Relaxed point defects in HfSn3O8 (Cmmm)

Each is one defect in a periodic cell, named by the atoms that it adds and removes. Nearby atoms may have rearranged, and its site needn't be the most stable one. Unless it was free, the lattice is the bulk crystal's, which may come from another functional.

Hf in place of one O atom (Hf9O63Sn24, charge +2), loosely relaxed in r2SCAN:
96
Lattice="6.7752 -6.752 -6.4165 6.7752 6.752 -6.4165 6.7752 -6.752 6.4165" pbc="T T T"
O 13.771 -1.446 -11.214
O 11.495 0.124 -9.626
O 10.181 -2.047 -8.073
O 10.193 -4.683 -7.978
O 13.771 -1.445 -8.039
Sn 10.208 0.021 -8.01
O 10.186 2.087 -7.952
O 16.999 -4.747 -7.923
Sn 13.439 -3.498 -7.944
Hf 6.831 -0.072 -6.467
O 14.842 -3.404 -6.407
O 8.081 -3.29 -6.426
Hf 10.127 -3.293 -6.438
O 12.195 -3.337 -6.359
O 11.514 -0.175 -6.423
Hf 13.591 -0.078 -6.41
O 8.882 -0.04 -6.42
O 8.065 3.348 -6.426
Hf 6.814 6.677 -6.428
O 6.574 -5.271 -5.135
O 16.962 -4.664 -4.882
Sn 6.717 -3.273 -4.879
O 6.757 1.263 -4.855
O 10.227 2.001 -4.911
Sn 6.663 3.25 -4.89
O 13.64 -8.084 -4.761
Sn 16.981 -6.73 -4.824
Sn 10.296 -6.641 -4.779
O 13.581 -5.436 -4.85
O 10.154 -4.631 -4.832
Sn 13.547 -3.382 -4.789
O 10.095 -2.064 -4.765
O 6.804 -1.284 -4.768
O 13.583 -1.324 -4.77
Sn 10.194 -0.045 -4.824
Hf 8.301 -8.182 -3.21
O 11.659 -6.709 -3.205
Sn 13.675 -6.722 -3.207
O 15.69 -6.667 -3.208
Sn 6.663 -5.993 -3.206
O 8.01 -3.55 -3.207
O 5.458 -3.527 -3.208
Sn 10.126 -3.381 -3.209
O 12.212 -3.396 -3.209
O 14.879 -3.431 -3.209
Sn 16.927 -3.417 -3.208
O 4.724 0.026 -3.208
Sn 6.791 0.042 -3.207
O 8.867 0.105 -3.208
O 11.496 0.059 -3.208
Sn 10.283 3.049 -3.209
O 5.454 3.327 -3.209
O 8.064 3.252 -3.209
O 9.89 -8.865 -1.818
O 13.639 -8.084 -1.654
O 10.096 -2.065 -1.651
Sn 13.575 -10.148 -1.608
Sn 10.308 -6.645 -1.63
O 13.581 -5.436 -1.565
O 10.151 -4.636 -1.587
Sn 13.546 -3.383 -1.629
O 3.397 -2.056 -1.641
O 6.801 -1.283 -1.646
O 13.581 -1.324 -1.647
Sn 3.405 0.01 -1.6
Sn 10.192 -0.044 -1.593
O 6.753 1.265 -1.56
Sn 6.717 -3.271 -1.537
O 6.57 -5.269 -1.28
O 12.182 -9.904 -0.094
O 12.195 -3.338 -0.058
Hf 10.116 -10.04 0.003
O 8.895 -6.793 -0.036
O 11.512 -6.828 -0.018
Hf 3.342 -3.289 -0.003
O 8.081 -3.29 0.009
Hf 10.126 -3.294 0.02
O 11.512 -0.173 0.006
O 4.731 -0.075 0.026
O 2.115 -0.041 0.03
O 8.879 -0.039 0.003
O 5.407 -3.151 0.095
Hf 6.825 -0.071 0.053
O 10.172 -8.807 1.641
Sn 10.179 -6.742 1.601
O 6.788 -5.457 1.575
O 10.192 -4.684 1.561
Sn 6.8 -3.396 1.608
O 10.181 -2.047 1.654
O 3.112 -2.125 1.817
Sn 6.804 -6.726 3.208
O 8.869 -6.702 3.208
O 8.109 -3.45 3.208
O 5.488 -3.408 3.208
Sn 10.157 -3.406 3.208
O 6.786 -5.455 4.839

Hf in place of one O atom (Hf9O63Sn24, charge +4), loosely relaxed in r2SCAN:
96
Lattice="6.7752 -6.752 -6.4165 6.7752 6.752 -6.4165 6.7752 -6.752 6.4165" pbc="T T T"
O 13.82 -1.266 -11.009
O 12.238 -3.348 -9.624
O 11.397 0.043 -9.625
O 13.819 -1.266 -8.24
O 10.134 -2.038 -8.076
O 10.223 -4.672 -7.978
Sn 13.422 -3.508 -7.956
Sn 10.109 0.021 -8
O 10.146 2.085 -7.958
O 16.968 -4.764 -7.863
O 14.825 -3.287 -6.457
O 11.516 -0.12 -6.476
O 8.084 -3.311 -6.4
Hf 10.125 -3.275 -6.446
O 12.208 -3.243 -6.388
O 8.851 -0.064 -6.398
Hf 13.588 -0.074 -6.379
O 8.049 3.466 -6.377
O 10.193 1.988 -4.971
O 6.752 -5.37 -4.936
O 13.54 -5.426 -4.87
O 16.922 -4.667 -4.875
O 6.73 1.263 -4.854
Sn 6.646 3.245 -4.878
O 13.587 -8.074 -4.758
Sn 16.884 -6.731 -4.833
Sn 10.265 -6.599 -4.844
O 10.167 -4.612 -4.843
Sn 13.546 -3.371 -4.794
Sn 6.75 -3.313 -4.829
O 10.158 -2.054 -4.77
O 6.791 -1.304 -4.77
O 13.55 -1.305 -4.759
Sn 10.196 -0.057 -4.842
Hf 8.558 -8.431 -3.206
O 11.536 -6.696 -3.208
Sn 13.589 -6.699 -3.208
O 15.618 -6.649 -3.208
Sn 6.528 -6.311 -3.209
O 5.448 -3.535 -3.208
O 8.067 -3.465 -3.208
Sn 10.152 -3.365 -3.208
O 12.221 -3.399 -3.209
O 14.87 -3.421 -3.208
Sn 16.921 -3.408 -3.208
O 4.728 0.03 -3.208
Sn 6.802 0.019 -3.209
O 8.886 0.113 -3.208
O 11.488 0.22 -3.209
Sn 10.407 2.832 -3.209
O 8.084 3.137 -3.209
O 9.975 -8.886 -1.817
O 13.587 -8.073 -1.659
O 3.384 -2.048 -1.653
O 13.549 -1.305 -1.658
Sn 13.596 -10.126 -1.589
Sn 10.266 -6.597 -1.572
O 10.171 -4.611 -1.573
Sn 13.545 -3.371 -1.624
Sn 6.749 -3.313 -1.588
O 10.159 -2.054 -1.647
O 6.791 -1.304 -1.647
Sn 10.195 -0.057 -1.575
Sn 3.409 0.018 -1.62
O 6.73 1.262 -1.563
O 6.752 -5.37 -1.481
O 13.539 -5.426 -1.548
Hf 10.141 -10.031 0.037
O 12.207 -9.998 -0.044
O 8.885 -6.805 -0.007
O 11.492 -6.848 -0.004
Hf 13.574 -6.839 -0.029
Hf 3.365 -3.28 -0.038
O 8.084 -3.311 -0.017
Hf 10.125 -3.273 0.03
O 5.432 -3.245 0.044
O 12.207 -3.242 -0.029
O 2.109 -0.055 0.008
O 4.716 -0.097 0.005
Hf 6.799 -0.087 0.029
O 8.851 -0.065 -0.018
Hf 13.588 -0.075 -0.037
O 11.515 -0.12 0.059
O 6.789 -5.44 1.537
Sn 10.184 -6.734 1.62
O 10.223 -4.671 1.562
Sn 6.821 -3.374 1.589
O 10.16 -8.8 1.653
O 10.136 -2.037 1.66
O 3.199 -2.134 1.817
Sn 6.806 -6.692 3.208
O 8.858 -6.668 3.208
O 8.105 -3.465 3.208
O 5.529 -3.421 3.208
Sn 10.145 -3.4 3.208
O 6.788 -5.44 4.879

Hf in place of one O atom (Hf9O63Sn24, charge +6), loosely relaxed in r2SCAN:
96
Lattice="6.7752 -6.752 -6.4165 6.7752 6.752 -6.4165 6.7752 -6.752 6.4165" pbc="T T T"
O 13.935 -1.195 -10.96
O 12.289 -3.295 -9.624
O 11.339 0.001 -9.625
O 13.938 -1.191 -8.291
O 10.129 -2.042 -8.06
O 10.213 -4.665 -8.025
Sn 10.089 0.026 -8.014
O 10.11 2.087 -7.972
Sn 13.414 -3.506 -7.94
O 16.939 -4.807 -7.764
Hf 10.088 -3.323 -6.466
O 14.801 -3.245 -6.462
O 11.543 -0.125 -6.514
O 8.053 -3.3 -6.414
O 12.177 -3.289 -6.389
Hf 6.854 -0.082 -6.415
O 8.867 -0.112 -6.417
O 8.026 3.507 -6.373
O 10.166 1.944 -5.069
Sn 10.439 -6.633 -5.035
O 6.792 -5.387 -4.867
O 13.464 -5.43 -4.863
O 16.884 -4.665 -4.861
Sn 10.218 -0.146 -4.904
Sn 6.639 3.25 -4.894
O 13.451 -8.037 -4.755
Sn 16.864 -6.726 -4.819
O 10.083 -4.699 -4.838
Sn 13.514 -3.355 -4.791
Sn 6.74 -3.322 -4.814
O 10.18 -2.117 -4.774
O 6.857 -1.306 -4.761
O 13.505 -1.282 -4.766
O 6.831 1.281 -4.83
Sn 16.891 -10.115 -3.208
Hf 8.696 -8.559 -3.209
O 11.328 -6.677 -3.208
Sn 13.538 -6.679 -3.208
O 15.57 -6.683 -3.208
Sn 6.457 -6.42 -3.208
O 5.426 -3.495 -3.208
O 8.069 -3.445 -3.208
Sn 10.128 -3.432 -3.208
O 12.185 -3.419 -3.209
O 14.833 -3.408 -3.208
Sn 16.894 -3.4 -3.208
O 4.763 0.031 -3.208
Sn 6.843 0.011 -3.209
O 8.974 0.153 -3.209
O 11.472 0.331 -3.208
Sn 10.531 2.335 -3.209
O 8.236 3.113 -3.208
O 9.99 -8.649 -1.678
O 13.45 -8.036 -1.66
O 3.353 -2.037 -1.659
O 6.857 -1.306 -1.656
O 13.505 -1.282 -1.651
Sn 3.407 0.023 -1.679
Sn 13.547 -10.096 -1.59
O 13.464 -5.43 -1.555
O 10.083 -4.698 -1.578
Sn 13.514 -3.354 -1.626
Sn 6.74 -3.322 -1.602
O 10.181 -2.117 -1.642
O 6.832 1.279 -1.586
O 6.789 -5.386 -1.548
Sn 10.217 -0.146 -1.513
Sn 10.438 -6.633 -1.382
O 4.807 -0.048 -0.181
Hf 3.354 -3.266 -0.053
O 12.188 -10.002 -0.022
Hf 6.853 -6.778 0.034
O 8.924 -6.727 0.027
O 8.053 -3.3 -0.003
Hf 10.088 -3.323 0.05
O 12.177 -3.288 -0.029
O 5.412 -3.249 0.022
Hf 6.854 -0.084 -0.002
O 8.867 -0.113 0.001
Hf 0.078 -0.026 -0.034
O 2.148 0.025 -0.026
Hf 10.129 -10.019 0.053
O 11.543 -0.123 0.097
O 11.582 -6.8 0.18
O 6.765 -5.417 1.55
O 10.214 -4.665 1.609
Sn 6.771 -3.344 1.59
O 10.131 -2.042 1.643
O 10.128 -8.789 1.659
Sn 10.183 -6.729 1.68
O 3.216 -1.898 1.678
Sn 6.818 -6.688 3.208
O 8.84 -6.671 3.208
O 5.431 -3.396 3.208
O 8.052 -3.392 3.208
O 6.765 -5.417 4.867

Hf in place of one O atom (Hf9O63Sn24, charge +3, atomic moments summing to 0.8 μB), loosely relaxed in r2SCAN:
96
Lattice="6.7752 -6.752 -6.4165 6.7752 6.752 -6.4165 6.7752 -6.752 6.4165" pbc="T T T"
O 13.77 -1.424 -11.181
O 11.525 0.122 -9.626
O 10.186 -2.047 -8.074
O 13.77 -1.425 -8.068
O 10.192 -4.684 -7.976
Sn 10.211 0.017 -8.016
O 10.185 2.084 -7.954
O 16.992 -4.734 -7.92
Sn 13.424 -3.503 -7.937
Hf 6.849 -0.072 -6.459
O 14.835 -3.39 -6.413
O 8.076 -3.28 -6.428
Hf 10.121 -3.287 -6.439
O 12.19 -3.327 -6.355
O 11.519 -0.163 -6.426
Hf 13.589 -0.083 -6.396
O 8.89 -0.037 -6.424
O 8.059 3.362 -6.421
Hf 6.812 6.669 -6.438
O 6.612 -5.281 -5.115
Sn 10.318 -6.645 -4.851
O 16.961 -4.667 -4.88
Sn 6.718 -3.267 -4.879
O 6.764 1.266 -4.857
O 10.219 2.016 -4.915
Sn 6.649 3.25 -4.897
O 13.609 -8.077 -4.756
Sn 16.985 -6.735 -4.818
O 13.546 -5.443 -4.842
O 10.141 -4.649 -4.832
Sn 13.541 -3.384 -4.786
O 10.092 -2.067 -4.764
O 6.815 -1.284 -4.765
O 13.584 -1.325 -4.767
Sn 10.197 -0.044 -4.824
Hf 8.311 -8.231 -3.209
O 11.568 -6.721 -3.207
Sn 13.648 -6.722 -3.208
O 15.685 -6.669 -3.208
Sn 6.681 -5.966 -3.208
O 5.462 -3.557 -3.209
O 8.008 -3.576 -3.208
Sn 10.124 -3.386 -3.209
O 12.205 -3.398 -3.209
O 14.874 -3.443 -3.208
Sn 16.924 -3.418 -3.208
O 4.733 0.028 -3.208
Sn 6.801 0.047 -3.208
O 8.875 0.112 -3.208
O 11.497 0.074 -3.208
Sn 10.299 3.044 -3.21
O 8.072 3.234 -3.208
O 5.458 3.33 -3.209
O 9.89 -8.819 -1.823
O 13.608 -8.076 -1.66
O 10.092 -2.068 -1.652
O 6.813 -1.284 -1.651
O 13.582 -1.325 -1.65
Sn 13.575 -10.145 -1.608
Sn 10.327 -6.647 -1.561
O 13.545 -5.443 -1.574
O 10.141 -4.652 -1.586
Sn 13.541 -3.384 -1.631
O 3.398 -2.057 -1.647
Sn 3.408 0.008 -1.617
Sn 10.195 -0.043 -1.593
O 6.761 1.266 -1.558
Sn 6.718 -3.267 -1.538
O 6.61 -5.282 -1.302
O 12.181 -9.918 -0.089
O 12.19 -3.328 -0.062
Hf 10.115 -10.05 0.018
O 8.902 -6.805 -0.03
O 11.529 -6.835 0.021
Hf 3.34 -3.298 -0.018
O 8.076 -3.281 0.01
Hf 10.12 -3.288 0.023
O 11.517 -0.162 0.009
O 2.123 -0.053 0.027
O 4.75 -0.084 -0.014
Hf 6.845 -0.072 0.045
O 8.888 -0.036 0.007
O 5.405 -3.166 0.089
O 10.173 -8.809 1.647
Sn 10.182 -6.743 1.619
O 6.791 -5.455 1.569
O 10.191 -4.684 1.56
Sn 6.8 -3.393 1.607
O 10.186 -2.048 1.656
O 3.115 -2.076 1.822
Sn 6.802 -6.723 3.208
O 8.865 -6.7 3.209
O 5.49 -3.404 3.208
O 8.106 -3.445 3.208
Sn 10.154 -3.41 3.208
O 6.79 -5.454 4.847

Hf in place of one O atom (Hf9O63Sn24, charge +1, atomic moments summing to 0.8 μB), loosely relaxed in r2SCAN:
96
Lattice="6.7752 -6.752 -6.4165 6.7752 6.752 -6.4165 6.7752 -6.752 6.4165" pbc="T T T"
O 13.792 -1.44 -11.215
O 11.49 0.123 -9.625
O 10.174 -2.037 -8.08
O 10.204 -4.674 -7.986
Sn 13.465 -3.48 -7.959
O 13.792 -1.44 -8.035
Sn 10.187 0.024 -8.015
O 10.189 2.081 -7.96
O 17.013 -4.783 -7.911
O 14.85 -3.408 -6.398
O 8.088 -3.297 -6.43
Hf 10.14 -3.288 -6.447
O 12.21 -3.323 -6.374
O 11.501 -0.179 -6.435
Hf 13.585 -0.082 -6.41
O 8.864 -0.047 -6.424
O 8.075 3.345 -6.435
Hf 6.81 6.671 -6.424
O 6.577 -5.276 -5.123
O 13.586 -5.43 -4.853
O 16.965 -4.671 -4.873
Sn 6.731 -3.276 -4.872
O 6.749 1.274 -4.855
O 10.239 1.968 -4.922
Sn 6.69 3.273 -4.875
O 13.631 -8.083 -4.766
Sn 16.962 -6.728 -4.818
Sn 10.222 -6.612 -4.787
O 10.185 -4.592 -4.847
Sn 13.551 -3.38 -4.791
O 10.095 -2.059 -4.77
O 6.797 -1.282 -4.774
O 13.561 -1.326 -4.767
Sn 10.187 -0.053 -4.829
Hf 8.403 -8.178 -3.208
O 11.638 -6.669 -3.208
Sn 13.638 -6.719 -3.208
O 15.664 -6.669 -3.208
Sn 6.671 -6.044 -3.208
O 5.465 -3.504 -3.208
O 8.03 -3.531 -3.208
Sn 10.144 -3.368 -3.208
O 12.222 -3.389 -3.208
O 14.884 -3.421 -3.209
Sn 16.934 -3.416 -3.208
O 4.73 0.027 -3.208
Sn 6.795 0.044 -3.208
O 11.487 0.041 -3.208
O 8.86 0.101 -3.208
Sn 10.286 3.006 -3.209
O 8.07 3.241 -3.208
O 5.456 3.336 -3.208
Sn 3.389 3.352 -3.208
O 9.927 -8.969 -1.804
O 13.63 -8.083 -1.65
Sn 13.574 -10.147 -1.612
Sn 10.225 -6.614 -1.629
O 13.586 -5.43 -1.563
O 10.184 -4.593 -1.571
Sn 13.552 -3.38 -1.626
O 3.411 -2.061 -1.639
O 10.095 -2.059 -1.646
O 6.796 -1.282 -1.643
O 13.56 -1.326 -1.65
Sn 10.186 -0.053 -1.588
Sn 3.406 0.011 -1.612
O 6.748 1.273 -1.561
Sn 6.731 -3.276 -1.545
O 6.575 -5.276 -1.294
O 12.198 -9.917 -0.082
Hf 13.575 -6.814 -0.054
O 2.085 -0.023 -0.066
Hf 10.129 -10.043 -0.005
O 11.485 -6.815 -0.031
Hf 3.354 -3.291 0.005
O 8.087 -3.298 0.013
Hf 10.14 -3.289 0.03
O 12.21 -3.323 -0.043
O 11.5 -0.179 0.018
O 4.708 -0.063 0.033
O 8.863 -0.046 0.007
O 8.861 -6.774 0.064
O 5.423 -3.164 0.082
Hf 6.799 -0.062 0.054
O 10.186 -8.813 1.639
Sn 10.181 -6.741 1.612
O 6.76 -5.452 1.579
O 10.204 -4.674 1.569
Sn 6.799 -3.396 1.612
O 10.174 -2.037 1.663
O 3.151 -2.219 1.804
Sn 6.794 -6.724 3.208
O 8.862 -6.704 3.208
O 5.492 -3.422 3.208
O 8.115 -3.449 3.208
O 6.759 -5.452 4.837

Hf in place of one O atom (Hf9O63Sn24, charge +5, atomic moments summing to 0.6 μB), loosely relaxed in r2SCAN:
96
Lattice="6.7752 -6.752 -6.4165 6.7752 6.752 -6.4165 6.7752 -6.752 6.4165" pbc="T T T"
O 13.879 -1.277 -10.995
O 12.264 -3.331 -9.624
O 11.391 0.023 -9.625
O 13.879 -1.277 -8.254
O 10.135 -2.037 -8.068
O 10.209 -4.664 -8.007
Sn 10.109 0.03 -8.02
O 10.131 2.091 -7.973
Sn 13.428 -3.481 -7.949
O 16.934 -4.798 -7.771
Hf 10.106 -3.305 -6.462
O 11.526 -0.128 -6.497
O 8.067 -3.309 -6.407
O 12.191 -3.272 -6.387
O 14.815 -3.263 -6.444
Hf 6.824 -0.074 -6.427
O 8.855 -0.1 -6.43
O 8.039 3.488 -6.39
O 10.16 1.954 -5.063
Sn 10.35 -6.625 -4.952
O 6.769 -5.396 -4.889
O 13.505 -5.427 -4.861
O 16.906 -4.661 -4.861
Sn 10.189 -0.121 -4.898
Sn 6.652 3.272 -4.884
O 13.502 -8.053 -4.758
Sn 16.884 -6.722 -4.813
O 10.118 -4.66 -4.846
Sn 13.527 -3.361 -4.79
Sn 6.746 -3.325 -4.817
O 10.17 -2.093 -4.766
O 6.839 -1.3 -4.763
O 13.503 -1.286 -4.755
O 6.792 1.287 -4.843
Sn 16.907 -10.126 -3.208
Hf 8.705 -8.515 -3.208
O 11.429 -6.675 -3.208
Sn 13.556 -6.689 -3.208
O 15.593 -6.672 -3.208
Sn 6.536 -6.436 -3.208
O 5.436 -3.481 -3.208
O 8.07 -3.457 -3.208
Sn 10.137 -3.418 -3.208
O 12.197 -3.415 -3.209
O 14.849 -3.4 -3.208
Sn 16.908 -3.398 -3.208
O 4.747 0.039 -3.208
Sn 6.821 0.028 -3.208
O 8.942 0.169 -3.209
O 11.452 0.352 -3.208
Sn 10.501 2.406 -3.209
O 8.191 3.123 -3.209
O 10.003 -8.723 -1.704
O 13.501 -8.052 -1.659
O 10.17 -2.093 -1.651
O 3.366 -2.032 -1.66
O 6.839 -1.3 -1.653
O 13.502 -1.285 -1.661
Sn 3.407 0.028 -1.654
Sn 13.563 -10.106 -1.589
O 13.504 -5.427 -1.556
O 10.121 -4.66 -1.57
Sn 13.526 -3.361 -1.627
Sn 6.745 -3.325 -1.599
O 6.793 1.286 -1.574
Sn 10.35 -6.624 -1.464
O 6.768 -5.396 -1.527
Sn 10.188 -0.121 -1.519
Hf 3.358 -3.261 -0.052
O 4.762 -0.054 -0.098
O 12.198 -10.005 -0.025
Hf 6.832 -6.8 0.031
O 8.899 -6.752 0.017
O 5.423 -3.253 0.025
O 8.066 -3.309 -0.009
Hf 10.106 -3.303 0.045
O 12.191 -3.272 -0.03
Hf 6.824 -0.075 0.01
O 8.855 -0.101 0.013
Hf 0.056 -0.048 -0.031
O 2.123 -0.001 -0.017
Hf 10.134 -10.013 0.052
O 11.537 -6.807 0.098
O 11.526 -0.127 0.08
O 6.764 -5.426 1.544
O 10.209 -4.664 1.591
Sn 6.787 -3.354 1.589
O 10.142 -8.784 1.66
Sn 10.183 -6.723 1.654
O 3.228 -1.972 1.704
O 10.137 -2.037 1.652
Sn 6.813 -6.68 3.208
O 8.847 -6.665 3.208
O 5.453 -3.409 3.208
O 8.069 -3.421 3.208
O 6.764 -5.426 4.872

Sn in place of one O atom (Hf8O63Sn25, charge +2), loosely relaxed in r2SCAN:
96
Lattice="6.7752 -6.752 -6.4165 6.7752 6.752 -6.4165 6.7752 -6.752 6.4165" pbc="T T T"
O 13.684 -1.395 -11.317
O 14.892 -3.154 -9.625
O 11.343 -0.003 -9.624
O 10.173 -4.708 -8.014
O 16.956 -4.719 -8.007
Sn 13.503 -3.424 -7.963
O 10.195 -2.086 -8.036
Sn 10.102 -0.043 -7.994
O 10.19 2.027 -8.005
O 13.675 -1.393 -7.938
O 8.12 -3.245 -6.468
Hf 13.596 -6.748 -6.392
Hf 10.162 -3.379 -6.427
O 12.221 -3.397 -6.378
O 14.876 -3.412 -6.393
O 11.481 -0.084 -6.429
Hf 6.812 0.004 -6.449
O 8.851 -0.03 -6.385
Hf 13.563 -0.028 -6.389
O 8.1 3.34 -6.446
O 6.694 -5.23 -5.173
Sn 10.319 -6.758 -4.886
Sn 6.812 -3.23 -4.907
Sn 6.728 3.328 -4.876
O 13.55 -8.048 -4.801
Sn 16.883 -6.796 -4.842
O 13.542 -5.429 -4.824
O 10.091 -4.731 -4.802
O 16.972 -4.728 -4.831
Sn 13.552 -3.37 -4.798
O 10.142 -2.092 -4.797
O 6.76 -1.253 -4.779
O 13.562 -1.32 -4.776
Sn 10.194 -0.033 -4.808
O 6.836 1.329 -4.822
O 10.179 2.039 -4.829
O 14.893 -10.119 -3.212
Sn 8.064 -7.713 -3.207
O 15.591 -6.751 -3.212
O 11.514 -6.727 -3.213
Sn 13.572 -6.735 -3.212
Sn 6.285 -5.758 -3.213
O 5.506 -3.676 -3.209
O 8.048 -3.434 -3.212
Sn 10.153 -3.397 -3.211
O 12.218 -3.409 -3.212
O 14.873 -3.417 -3.212
Sn 16.911 -3.429 -3.21
O 4.734 0.03 -3.213
O 8.863 0.019 -3.212
O 11.5 0.005 -3.212
Sn 6.797 0.067 -3.213
Sn 3.401 3.346 -3.211
O 5.486 3.343 -3.211
Sn 10.257 3.272 -3.208
Sn 13.574 -10.124 -1.619
O 10.137 -8.842 -1.645
O 13.556 -8.048 -1.623
O 13.545 -5.429 -1.601
O 10.093 -4.727 -1.619
Sn 13.552 -3.37 -1.625
O 3.445 -2.088 -1.647
O 10.14 -2.091 -1.626
O 6.765 -1.253 -1.646
O 13.568 -1.32 -1.647
Sn 3.396 -0.016 -1.635
Sn 10.198 -0.035 -1.614
O 6.839 1.329 -1.603
Sn 10.301 -6.761 -1.544
Sn 6.811 -3.229 -1.515
O 6.7 -5.23 -1.252
O 12.225 -9.962 -0.058
O 4.755 -0.002 -0.065
Hf 10.167 -10.129 0.012
O 8.887 -6.801 -0.001
O 11.524 -6.755 0.047
Hf 3.389 -3.375 -0.016
Hf 10.162 -3.38 0.004
O 12.221 -3.391 -0.045
O 8.12 -3.24 0.046
O 11.487 -0.091 0.009
O 2.12 -0.045 0.002
O 8.857 -0.029 -0.035
Hf 13.568 -0.03 -0.034
O 5.446 -3.212 0.053
O 10.223 -8.842 1.642
Sn 10.172 -6.768 1.622
O 6.797 -5.43 1.615
O 10.173 -4.708 1.59
Sn 6.799 -3.372 1.612
O 3.347 -2.078 1.646
O 10.196 -2.087 1.615
O 8.857 -6.765 3.203
Sn 6.792 -6.732 3.206
O 5.494 -3.377 3.205
O 6.8 -5.43 4.796

Sn in place of one O atom (Hf8O63Sn25, charge +4), loosely relaxed in r2SCAN:
96
Lattice="6.7752 -6.752 -6.4165 6.7752 6.752 -6.4165 6.7752 -6.752 6.4165" pbc="T T T"
O 13.62 -1.226 -11.417
O 14.845 -3.267 -9.654
O 11.51 -0.057 -9.669
O 12.207 -3.315 -9.607
O 16.879 -4.723 -8.066
O 10.161 2.026 -8.12
O 10.129 -4.701 -8.038
Sn 13.549 -3.365 -8.011
O 10.189 -2.079 -7.996
O 13.539 -1.305 -7.994
Sn 10.214 -0.05 -8.031
O 11.43 -6.677 -6.417
Hf 13.561 -6.703 -6.417
O 15.575 -6.735 -6.417
O 18.086 -6.721 -6.417
Hf 16.904 -3.479 -6.417
O 8.075 -3.395 -6.417
Hf 10.165 -3.389 -6.417
O 12.233 -3.412 -6.417
O 14.87 -3.424 -6.417
Hf 6.812 0.055 -6.417
O 8.898 0.063 -6.417
O 11.489 0.203 -6.417
Hf 10.354 3.011 -6.417
O 8.127 3.449 -6.416
O 6.76 -1.305 -4.865
O 13.51 -8.049 -4.832
Sn 16.837 -6.784 -4.771
O 13.523 -5.43 -4.769
O 10.131 -4.701 -4.795
O 16.878 -4.723 -4.768
Sn 13.548 -3.364 -4.822
Sn 6.791 -3.318 -4.779
O 10.19 -2.079 -4.839
O 13.541 -1.305 -4.84
Sn 10.215 -0.05 -4.802
O 6.824 1.332 -4.797
Sn 6.684 3.349 -4.775
Sn 10.362 -6.69 -4.684
O 6.878 -5.386 -4.687
O 10.162 2.026 -4.714
O 8.842 -0.073 -3.259
O 4.78 -0.044 -3.303
Sn 10.143 -10.095 -3.192
O 12.215 -10.071 -3.229
Sn 16.926 -10.099 -3.221
O 14.885 -10.039 -3.21
O 8.906 -6.854 -3.216
Sn 6.818 -6.788 -3.194
Sn 13.594 -6.775 -3.193
O 15.617 -6.825 -3.158
O 5.44 -3.318 -3.189
O 8.11 -3.287 -3.207
Sn 10.151 -3.346 -3.196
O 12.208 -3.312 -3.226
O 14.845 -3.267 -3.181
O 11.511 -0.059 -3.164
Sn 6.819 -0.024 -3.224
O 11.555 -6.796 -3.115
Sn 3.587 0.061 -1.733
Sn 13.566 -10.07 -1.638
O 13.534 -8.057 -1.553
Sn 10.176 -6.773 -1.561
O 6.819 -5.424 -1.64
O 13.599 -5.419 -1.621
O 10.17 -4.705 -1.637
Sn 6.813 -3.36 -1.618
Sn 13.461 -3.402 -1.642
O 10.161 -2.068 -1.572
O 6.734 -1.297 -1.585
Sn 10.062 -0.031 -1.647
O 6.749 1.322 -1.648
O 10.232 -8.843 -1.55
O 3.308 -2.058 -1.463
O 13.622 -1.226 -1.416
Hf 13.109 -12.916 -0.001
O 12.297 -10.62 0
Hf 6.804 -6.683 -0.001
O 8.854 -6.736 -0.001
O 11.508 -6.704 -0.001
O 5.503 -3.417 -0.001
O 8.093 -3.393 0
Hf 10.14 -3.43 -0.001
O 12.248 -3.414 -0.001
Sn 1.726 -1.304 0.002
O 10.233 -8.843 1.548
O 3.309 -2.06 1.464
Sn 10.176 -6.773 1.56
O 6.819 -5.424 1.639
O 10.171 -4.705 1.636
Sn 6.812 -3.361 1.617
O 10.163 -2.069 1.572
Sn 10.143 -10.095 3.191
O 8.906 -6.853 3.215
Sn 6.818 -6.788 3.193
O 6.877 -5.386 4.686
